Relaxed crystal structures

PdTeBr2 (P-1), relaxed in r2SCAN+rVV10:
{"group": "P-1", "cell": {"a": 4.04, "b": 6.824, "c": 8.332, "alpha": 70.05, "beta": 84.22, "gamma": 85.53}, "sites": [["Pd", "2i", 0.2347, 0.2565, 0.4897], ["Te", "2i", 0.3161, 0.991, 0.3298], ["Br", "2i", 0.184, 0.4738, 0.6915], ["Br", "2i", 0.2949, 0.7908, 0.9337]]}

Cd3Te2Br2 (P-4m2), relaxed in r2SCAN+rVV10:
{"group": "P-4m2", "cell": {"a": 4.544, "c": 11.297}, "sites": [["Cd", "1a", 0, 0, 0], ["Te", "2g", 0, 0.5, 0.1464], ["Cd", "2f", 0.5, 0.5, 0.2907], ["Br", "2g", 0, 0.5, 0.5859]]}

Sn3Te2Br2 (R-3m), relaxed in r2SCAN+rVV10:
{"group": "R-3m", "cell": {"a": 4.422, "c": 40.55}, "sites": [["Sn", "3a", 0, 0, 0], ["Sn", "6c", 0, 0, 0.4256], ["Te", "6c", 0, 0, 0.2873], ["Br", "6c", 0, 0, 0.1313]]}

Cd7Te6Br2 (P-4m2), relaxed in r2SCAN+rVV10:
{"group": "P-4m2", "cell": {"a": 4.585, "c": 24.213}, "sites": [["Cd", "1a", 0, 0, 0], ["Te", "2g", 0, 0.5, 0.0678], ["Cd", "2f", 0.5, 0.5, 0.1355], ["Te", "2g", 0, 0.5, 0.7968], ["Cd", "2e", 0, 0, 0.271], ["Te", "2g", 0, 0.5, 0.3384], ["Cd", "2f", 0.5, 0.5, 0.4047], ["Br", "2g", 0, 0.5, 0.5388]]}

Ge3Te2Br2 (R-3m), relaxed in r2SCAN+rVV10:
{"group": "R-3m", "cell": {"a": 4.134, "c": 39.192}, "sites": [["Ge", "3a", 0, 0, 0], ["Ge", "6c", 0, 0, 0.4226], ["Te", "6c", 0, 0, 0.2886], ["Br", "6c", 0, 0, 0.1285]]}

AuTe2Br (Cmcm), relaxed in r2SCAN+rVV10:
{"group": "Cmcm", "cell": {"a": 3.996, "b": 12.724, "c": 9.064}, "sites": [["Au", "4a", 0, 0, 0], ["Te", "8f", 0, 0.6252, 0.0901], ["Br", "4c", 0, 0.3241, 0.25]]}
